Relaxed crystal structures

CaSiP2 (P41212), relaxed in HSEsol:
{"group": "P4_12_12", "cell": {"a": 7.13, "c": 26.014}, "sites": [["Ca", "8b", 0.1229, 0.1537, 0.0691], ["Ca", "8b", 0.1285, 0.3446, 0.6858], ["Si", "8b", 0.1145, 0.6268, 0.7941], ["Si", "8b", 0.1157, 0.124, 0.8001], ["P", "4a", 0.3644, 0.3644, 0], ["P", "4a", 0.8842, 0.8842, 0], ["P", "8b", 0.0647, 0.8682, 0.8483], ["P", "8b", 0.0696, 0.3825, 0.8476], ["P", "8b", 0.1118, 0.6332, 0.4913]]}
